Relaxed surfaces of MnTiO3 (R-3)

Miller indices refer to the conventional cell with roughly a = 5.1 Å, c = 14.3 Å. A slab's termination, or an adsorbate's site, needn't be the most stable one. Unless it was free, the lattice is the bulk crystal's, which may come from another functional.

A (11-20) slab (6 Mn, 18 O and 6 Ti atoms), relaxed in r2SCAN+U:
30
Lattice="5.6132 0 0 0.9005 7.5598 0 0 0 23.1989" pbc="T T F"
O 3.262 5.793 6.744
O 4.359 2.802 7.029
O 1.074 0.991 7.261
Mn 2.278 2.73 7.628
Mn 4.83 4.799 7.629
Ti 2.07 6.655 7.673
Ti 4.927 1.36 8.01
O 5.691 6.951 8.074
O 1.463 4.564 8.421
O 3.281 1.675 9.077
O 2.75 6.755 9.361
O 5.749 1.961 9.603
O 4.138 4.362 9.612
Ti 2.247 4.864 10.138
Mn 4.771 6.545 10.149
Mn 1.742 1.017 10.548
Ti 4.266 2.698 10.559
O 2.375 3.2 11.084
O 0.764 5.601 11.094
O 3.763 0.807 11.336
O 3.232 5.888 11.62
O 5.05 2.998 12.277
O 0.823 0.612 12.623
Ti 1.587 6.202 12.687
Ti 4.443 0.907 13.024
Mn 1.683 2.763 13.068
Mn 4.236 4.833 13.069
O 5.44 6.571 13.436
O 2.154 4.76 13.668
O 3.252 1.77 13.953

A (11-20) slab with H added as an adsorbate (1 H, 6 Mn, 18 O and 6 Ti atoms, net moment 1 μB), relaxed in r2SCAN+U with the first 8 atoms held:
31
Lattice="5.6132 0 0 0.9005 7.5598 0 0 0 23.1989" pbc="T T F"
O 3.262 5.793 6.744
O 4.359 2.802 7.029
O 1.074 0.991 7.261
Mn 2.278 2.73 7.628
Mn 4.83 4.799 7.629
Ti 2.07 6.655 7.673
Ti 4.927 1.36 8.01
O 5.691 6.951 8.074
O 1.459 4.562 8.416
O 3.28 1.667 9.065
O 2.756 6.743 9.358
O 5.751 1.953 9.616
O 4.117 4.336 9.61
Ti 2.276 4.85 10.115
Mn 4.782 6.554 10.17
Mn 1.76 0.995 10.534
Ti 4.259 2.635 10.591
O 2.365 3.187 11.084
O 0.762 5.566 11.097
O 3.776 0.843 11.329
O 3.246 5.878 11.616
O 5.039 3.03 12.347
O 0.827 0.552 12.578
Ti 1.58 6.157 12.675
Mn 1.531 2.879 12.979
Ti 4.553 0.919 13.062
Mn 4.258 4.875 13.076
O 5.505 6.523 13.518
O 2.199 4.744 13.686
O 3.047 1.764 14.086
H 2.599 1.162 14.69

A (11-20) slab with H added as an adsorbate (1 H, 6 Mn, 18 O and 6 Ti atoms, net moment 1 μB), relaxed in r2SCAN+U with the first 8 atoms held:
31
Lattice="5.6132 0 0 0.9005 7.5598 0 0 0 23.1989" pbc="T T F"
O 3.262 5.793 6.744
O 4.359 2.802 7.029
O 1.074 0.991 7.261
Mn 2.278 2.73 7.628
Mn 4.83 4.799 7.629
Ti 2.07 6.655 7.673
Ti 4.927 1.36 8.01
O 5.691 6.951 8.074
O 1.455 4.553 8.42
O 3.263 1.708 9.108
O 2.712 6.761 9.385
O 5.751 1.921 9.576
O 4.122 4.46 9.597
Ti 2.271 4.814 10.114
Mn 4.768 6.492 10.111
Mn 1.748 1.037 10.449
Ti 4.203 2.701 10.563
O 2.28 3.184 11.13
O 0.704 5.516 11.153
O 3.815 0.705 11.35
O 3.18 5.865 11.682
O 4.964 2.914 12.533
O 0.846 0.534 12.705
Ti 1.527 6.11 12.686
Ti 4.316 0.931 13.033
Mn 1.461 2.994 13.009
Mn 4.216 4.861 13.111
H 1.705 0.796 13.246
O 5.41 6.611 13.496
O 2.816 1.531 13.793
O 2.125 4.773 13.77

A (11-20) slab with H added as an adsorbate (1 H, 6 Mn, 18 O and 6 Ti atoms, net moment 1 μB), relaxed in r2SCAN+U with the first 8 atoms held:
31
Lattice="5.6132 0 0 0.9005 7.5598 0 0 0 23.1989" pbc="T T F"
O 3.262 5.793 6.744
O 4.359 2.802 7.029
O 1.074 0.991 7.261
Mn 2.278 2.73 7.628
Mn 4.83 4.799 7.629
Ti 2.07 6.655 7.673
Ti 4.927 1.36 8.01
O 5.691 6.951 8.074
O 1.38 4.559 8.332
O 3.239 1.675 9.077
O 2.726 6.735 9.408
O 5.71 1.931 9.601
O 4.14 4.402 9.637
Mn 4.783 6.526 10.046
Ti 2.174 4.815 10.059
Ti 4.138 2.713 10.486
Mn 1.655 0.976 10.572
O 0.693 5.682 11.15
O 2.373 3.156 11.211
O 3.635 0.705 11.344
O 3.216 5.784 12.039
O 5.001 2.879 12.195
H 3.908 6.349 12.451
O 0.683 0.585 12.668
Ti 1.244 6.142 12.814
Ti 4.344 0.999 12.983
Mn 1.334 2.641 13.005
Mn 3.612 4.072 13.27
O 5.235 6.764 13.543
O 1.606 4.601 13.729
O 3.198 2.085 13.892

A (11-20) slab with H added as an adsorbate (1 H, 6 Mn, 18 O and 6 Ti atoms, net moment 1 μB), relaxed in r2SCAN+U with the first 8 atoms held:
31
Lattice="5.6132 0 0 0.9005 7.5598 0 0 0 23.1989" pbc="T T F"
O 3.262 5.793 6.744
O 4.359 2.802 7.029
O 1.074 0.991 7.261
Mn 2.278 2.73 7.628
Mn 4.83 4.799 7.629
Ti 2.07 6.655 7.673
Ti 4.927 1.36 8.01
O 5.691 6.951 8.074
O 1.419 4.553 8.42
O 3.253 1.66 9.045
O 2.756 6.725 9.397
O 5.722 1.956 9.585
O 4.09 4.411 9.61
Ti 2.15 4.881 10.12
Mn 4.792 6.537 10.107
Ti 4.179 2.714 10.488
Mn 1.654 0.984 10.588
O 0.821 5.735 11.043
O 2.329 3.232 11.072
O 3.642 0.79 11.317
O 3.326 5.783 11.99
O 5.007 2.986 12.133
H 4.004 6.333 12.459
O 0.692 0.7 12.622
Ti 1.382 6.172 12.92
Ti 4.372 1.007 12.991
Mn 1.369 2.679 13.007
Mn 3.691 4.119 13.341
O 5.216 6.843 13.55
O 1.694 4.551 13.763
O 3.263 2.143 13.887

A (11-20) slab with H added as an adsorbate (1 H, 6 Mn, 18 O and 6 Ti atoms, net moment 1 μB), relaxed in r2SCAN+U with the first 8 atoms held:
31
Lattice="5.6132 0 0 0.9005 7.5598 0 0 0 23.1989" pbc="T T F"
O 3.262 5.793 6.744
O 4.359 2.802 7.029
O 1.074 0.991 7.261
Mn 2.278 2.73 7.628
Mn 4.83 4.799 7.629
Ti 2.07 6.655 7.673
Ti 4.927 1.36 8.01
O 5.691 6.951 8.074
O 1.397 4.564 8.349
O 3.251 1.65 9.062
O 2.71 6.747 9.41
O 5.699 1.95 9.587
O 4.159 4.379 9.665
Mn 4.754 6.584 10.022
Ti 2.19 4.809 10.1
Mn 1.688 1.041 10.492
Ti 4.147 2.69 10.519
O 2.331 3.078 11.136
O 6.236 5.676 11.207
O 3.682 0.71 11.342
O 3.134 5.678 11.914
O 5.02 2.885 12.24
O 0.806 0.621 12.507
Ti 1.569 6.331 12.641
Mn 4.781 4.889 12.745
Ti 4.366 0.98 13.002
Mn 1.594 2.615 13
O 5.489 6.738 13.585
O 1.371 4.594 13.783
O 3.15 1.769 13.972
H 1.15 4.741 14.708

A (11-20) slab with H added as an adsorbate (1 H, 6 Mn, 18 O and 6 Ti atoms, net moment 1 μB), relaxed in r2SCAN+U with the first 8 atoms held:
31
Lattice="5.6132 0 0 0.9005 7.5598 0 0 0 23.1989" pbc="T T F"
O 3.262 5.793 6.744
O 4.359 2.802 7.029
O 1.074 0.991 7.261
Mn 2.278 2.73 7.628
Mn 4.83 4.799 7.629
Ti 2.07 6.655 7.673
Ti 4.927 1.36 8.01
O 5.691 6.951 8.074
O 1.39 4.543 8.273
O 3.28 1.691 9.111
O 2.752 6.794 9.373
O 5.714 1.945 9.638
O 4.119 4.362 9.663
Ti 2.194 4.915 10.095
Mn 4.751 6.499 10.118
Mn 1.75 1.047 10.49
Ti 4.203 2.711 10.553
O 2.376 3.061 11.144
O 0.703 5.568 11.207
O 3.826 0.727 11.373
O 3.215 5.954 11.733
O 4.989 2.944 12.405
O 0.796 0.614 12.726
Ti 1.62 6.148 12.711
Ti 4.526 0.858 12.988
Mn 1.539 2.826 12.989
Mn 4.26 4.83 13.056
O 5.416 6.63 13.538
O 2.121 4.709 13.729
O 3.168 1.732 14.113
H 2.757 1.126 14.738

A (11-20) slab with H added as an adsorbate (1 H, 6 Mn, 18 O and 6 Ti atoms, net moment 1 μB), relaxed in r2SCAN+U with the first 8 atoms held:
31
Lattice="5.6132 0 0 0.9005 7.5598 0 0 0 23.1989" pbc="T T F"
O 3.262 5.793 6.744
O 4.359 2.802 7.029
O 1.074 0.991 7.261
Mn 2.278 2.73 7.628
Mn 4.83 4.799 7.629
Ti 2.07 6.655 7.673
Ti 4.927 1.36 8.01
O 5.691 6.951 8.074
O 1.446 4.555 8.418
O 3.262 1.704 9.108
O 2.713 6.767 9.384
O 5.745 1.927 9.574
O 4.102 4.456 9.582
Ti 2.258 4.824 10.109
Mn 4.766 6.508 10.089
Mn 1.731 1.046 10.48
Ti 4.198 2.703 10.57
O 2.257 3.188 11.114
O 0.722 5.583 11.138
O 3.776 0.714 11.375
O 3.205 5.874 11.676
O 4.96 2.932 12.48
O 0.773 0.588 12.658
Ti 1.584 6.154 12.66
Ti 4.495 0.866 12.968
Mn 1.496 2.858 12.999
Mn 4.222 4.829 13.095
O 5.398 6.617 13.509
O 2.102 4.738 13.719
O 3.085 1.699 14.083
H 2.647 1.067 14.665

A (11-20) slab with H added as an adsorbate (1 H, 6 Mn, 18 O and 6 Ti atoms, net moment 1 μB), relaxed in r2SCAN+U with the first 8 atoms held:
31
Lattice="5.6132 0 0 0.9005 7.5598 0 0 0 23.1989" pbc="T T F"
O 3.262 5.793 6.744
O 4.359 2.802 7.029
O 1.074 0.991 7.261
Mn 2.278 2.73 7.628
Mn 4.83 4.799 7.629
Ti 2.07 6.655 7.673
Ti 4.927 1.36 8.01
O 5.691 6.951 8.074
O 1.401 4.553 8.339
O 3.265 1.697 9.103
O 2.731 6.772 9.365
O 5.718 1.937 9.623
O 4.18 4.363 9.638
Ti 2.207 4.805 10.075
Mn 4.759 6.477 10.102
Mn 1.726 1.003 10.518
Ti 4.189 2.716 10.533
O 2.37 3.077 11.174
O 0.66 5.54 11.211
O 3.795 0.707 11.349
O 3.181 5.877 11.661
O 4.968 2.922 12.395
O 0.781 0.59 12.649
Ti 1.586 6.126 12.671
Ti 4.51 0.853 12.955
Mn 1.517 2.836 13.007
Mn 4.259 4.839 13.027
O 5.393 6.634 13.526
O 2.111 4.713 13.718
O 3.128 1.702 14.083
H 2.729 1.078 14.701

A (11-20) slab with H added as an adsorbate (1 H, 6 Mn, 18 O and 6 Ti atoms, net moment 1 μB), relaxed in r2SCAN+U with the first 8 atoms held:
31
Lattice="5.6132 0 0 0.9005 7.5598 0 0 0 23.1989" pbc="T T F"
O 3.262 5.793 6.744
O 4.359 2.802 7.029
O 1.074 0.991 7.261
Mn 2.278 2.73 7.628
Mn 4.83 4.799 7.629
Ti 2.07 6.655 7.673
Ti 4.927 1.36 8.01
O 5.691 6.951 8.074
O 1.454 4.575 8.443
O 3.26 1.639 9.041
O 2.729 6.749 9.413
O 5.734 1.998 9.552
O 4.114 4.413 9.601
Mn 4.788 6.587 10.125
Ti 2.195 4.892 10.174
Mn 1.723 1.077 10.493
Ti 4.215 2.723 10.49
O 2.335 3.203 11.031
O 0.77 5.644 11.16
O 3.747 0.819 11.334
O 3.313 5.742 11.825
O 5.009 3.001 12.122
O 0.947 0.857 12.539
Mn 5.006 4.981 12.732
Ti 1.831 6.458 12.765
Ti 4.56 1.075 12.97
Mn 1.877 2.663 13.037
O 5.644 6.855 13.525
O 1.33 4.528 13.746
O 3.427 1.878 14.036
H 1.317 4.635 14.7

A (11-20) slab (6 Mn, 18 O and 6 Ti atoms), relaxed in r2SCAN+U with the first 8 atoms held:
30
Lattice="5.6132 0 0 0.9005 7.5598 0 0 0 23.1989" pbc="T T F"
O 3.262 5.793 6.744
O 4.359 2.802 7.029
O 1.074 0.991 7.261
Mn 2.278 2.73 7.628
Mn 4.83 4.799 7.629
Ti 2.07 6.655 7.673
Ti 4.927 1.36 8.01
O 5.691 6.951 8.074
O 1.452 4.568 8.436
O 3.261 1.639 9.042
O 2.737 6.748 9.403
O 5.733 1.984 9.565
O 4.102 4.404 9.608
Ti 2.226 4.866 10.148
Mn 4.757 6.613 10.117
Ti 4.21 2.69 10.505
Mn 1.696 1.054 10.567
O 2.326 3.202 11.034
O 0.761 5.722 11.093
O 3.729 0.832 11.318
O 3.247 5.752 11.825
O 5.049 2.97 12.133
O 0.888 0.706 12.593
Ti 1.635 6.247 12.705
Mn 4.839 4.888 12.887
Ti 4.497 1.037 12.987
Mn 1.734 2.734 13.082
O 5.47 6.798 13.454
O 1.34 4.677 13.577
O 3.351 1.924 13.966
